Relaxed surfaces of CaTiAsTe (R3m)

Miller indices refer to the conventional cell with roughly a = 4.0 Å, c = 20.8 Å. A slab's termination, or an adsorbate's site, needn't be the most stable one. Unless it was free, the lattice is the bulk crystal's, which may come from another functional.

A (10-14) slab (6 As, 6 Ca, 6 Te and 6 Ti atoms), relaxed in RPBE with the first 8 atoms held:
24
Lattice="4.0619 0 0 0 16.8909 0 0 0 21.1443" pbc="T T F"
Ca 0 3.948 10.447
As 2.031 6.076 10.435
Ca 0 12.393 10.447
As 2.031 14.522 10.435
Te 2.031 1.444 10.709
Ti 0 7.795 10.698
Te 2.031 9.889 10.709
Ti 0 16.24 10.698
Ca 2.031 2.026 7.549
As 0 4.185 7.459
Ca 2.031 10.472 7.549
As 0 12.631 7.459
Te 0 7.907 7.599
Te 0 16.353 7.599
Ti 2.031 5.836 7.945
Ti 2.031 14.281 7.945
Ti 2.031 1.235 13.346
Ti 2.031 9.681 13.346
Ca 2.031 5.852 13.391
Ca 2.031 14.298 13.391
As 0 8.005 13.465
As 0 16.45 13.465
Te 0 3.321 13.837
Te 0 11.767 13.837

A (10-14) slab (6 As, 6 Ca, 6 Te and 6 Ti atoms), relaxed in RPBE with the first 12 atoms held:
24
Lattice="4.0619 0 0 0 16.8909 0 0 0 21.1443" pbc="T T F"
As 0 4.185 6.209
As 0 12.631 6.209
Ca 2.031 2.026 6.299
Te 0 7.907 6.349
Ca 2.031 10.472 6.299
Te 0 16.353 6.349
Ti 2.031 5.836 6.695
Ti 2.031 14.281 6.695
Ca 0 3.948 9.197
As 2.031 6.076 9.185
Ca 0 12.393 9.197
As 2.031 14.522 9.185
Te 2.031 1.429 9.234
Te 2.031 9.874 9.234
Ti 0 7.815 9.405
Ti 0 16.26 9.405
Ti 2.031 1.272 11.901
Ti 2.031 9.718 11.901
Ca 2.031 5.891 12.106
As 0 8.045 12.119
Ca 2.031 14.336 12.106
As 0 16.49 12.119
Te 0 3.334 12.484
Te 0 11.779 12.484

A (10-14) slab (6 As, 6 Ca, 6 Te and 6 Ti atoms), relaxed in RPBE with the first 12 atoms held:
24
Lattice="4.0619 0 0 0 16.8909 0 0 0 21.1443" pbc="T T F"
Te 0 3.321 6.058
Te 0 11.767 6.058
As 0 8.005 6.429
As 0 16.45 6.429
Ti 2.031 1.235 6.548
Ca 2.031 5.852 6.503
Ti 2.031 9.681 6.548
Ca 2.031 14.298 6.503
Te 2.031 1.444 9.185
Ti 0 7.795 9.197
Te 2.031 9.889 9.185
Ti 0 16.24 9.197
Ca 0 3.92 9.281
As 2.031 6.052 9.324
Ca 0 12.366 9.281
As 2.031 14.498 9.324
Ti 2.031 5.835 11.815
Ti 2.031 14.28 11.815
Te 0 7.891 12.23
Te 0 16.336 12.23
Ca 2.031 2.046 12.287
As 0 4.188 12.3
Ca 2.031 10.491 12.287
As 0 12.633 12.3

A (10-14) slab with Cl added as an adsorbate (12 As, 12 Ca, 1 Cl, 12 Te and 12 Ti atoms, net moment 0.1 μB), relaxed in RPBE with the first 24 atoms held:
49
Lattice="8.1239 0 0 0 16.8909 0 0 0 21.1443" pbc="T T F"
Te 0 3.321 6.058
Te 4.062 3.321 6.058
Te 0 11.767 6.058
Te 4.062 11.767 6.058
As 0 8.005 6.429
As 4.062 8.005 6.429
As 0 16.45 6.429
As 4.062 16.45 6.429
Ti 2.031 1.235 6.548
Ti 6.093 1.235 6.548
Ca 2.031 5.852 6.503
Ca 6.093 5.852 6.503
Ti 2.031 9.681 6.548
Ti 6.093 9.681 6.548
Ca 2.031 14.298 6.503
Ca 6.093 14.298 6.503
Te 2.031 1.444 9.185
Te 6.093 1.444 9.185
Ti 0 7.795 9.197
Ti 4.062 7.795 9.197
Te 2.031 9.889 9.185
Te 6.093 9.889 9.185
Ti 0 16.24 9.197
Ti 4.062 16.24 9.197
Ca 0 3.875 9.342
Ca 4.062 3.899 9.277
As 2.018 6.043 9.321
As 6.106 6.043 9.321
Ca 0 12.36 9.271
Ca 4.062 12.365 9.272
As 2.025 14.488 9.303
As 6.098 14.488 9.303
Ti 1.976 5.888 11.806
Ti 6.147 5.888 11.806
Ti 2.008 14.319 11.785
Ti 6.116 14.319 11.785
Te 4.062 16.327 12.077
As 4.061 4.393 12.189
Te 4.062 7.932 12.215
Te 0 7.967 12.216
Te 0 16.406 12.184
Ca 2.047 10.543 12.295
Ca 6.076 10.543 12.295
As 0 12.665 12.286
As 4.062 12.688 12.278
As -0.001 4.232 12.37
Ca 2.207 2.154 12.844
Ca 5.915 2.154 12.846
Cl 4.059 1.936 14.841

A (10-14) slab (12 As, 12 Ca, 12 Te and 12 Ti atoms), relaxed in RPBE with the first 24 atoms held:
48
Lattice="8.1239 0 0 0 16.8909 0 0 0 21.1443" pbc="T T F"
Te 0 3.321 6.058
Te 4.062 3.321 6.058
Te 0 11.767 6.058
Te 4.062 11.767 6.058
As 0 8.005 6.429
As 4.062 8.005 6.429
As 0 16.45 6.429
As 4.062 16.45 6.429
Ti 2.031 1.235 6.548
Ti 6.093 1.235 6.548
Ca 2.031 5.852 6.503
Ca 6.093 5.852 6.503
Ti 2.031 9.681 6.548
Ti 6.093 9.681 6.548
Ca 2.031 14.298 6.503
Ca 6.093 14.298 6.503
Te 2.031 1.444 9.185
Te 6.093 1.444 9.185
Ti 0 7.795 9.197
Ti 4.062 7.795 9.197
Te 2.031 9.889 9.185
Te 6.093 9.889 9.185
Ti 0 16.24 9.197
Ti 4.062 16.24 9.197
Ca 0 3.919 9.276
Ca 4.062 3.918 9.274
As 2.031 6.052 9.323
As 6.092 6.052 9.323
Ca 0 12.364 9.28
Ca 4.062 12.363 9.277
As 2.031 14.496 9.324
As 6.092 14.496 9.324
Ti 2.037 5.82 11.817
Ti 6.086 5.82 11.817
Ti 2.036 14.267 11.817
Ti 6.088 14.267 11.817
Te 0 7.872 12.228
Te 4.062 7.877 12.235
Te 0 16.316 12.232
Te 4.062 16.321 12.232
Ca 2.027 2.029 12.28
Ca 6.094 2.029 12.282
As -0.001 4.175 12.294
As 4.061 4.168 12.29
Ca 2.029 10.475 12.285
Ca 6.094 10.475 12.285
As 0 12.62 12.298
As 4.062 12.614 12.299
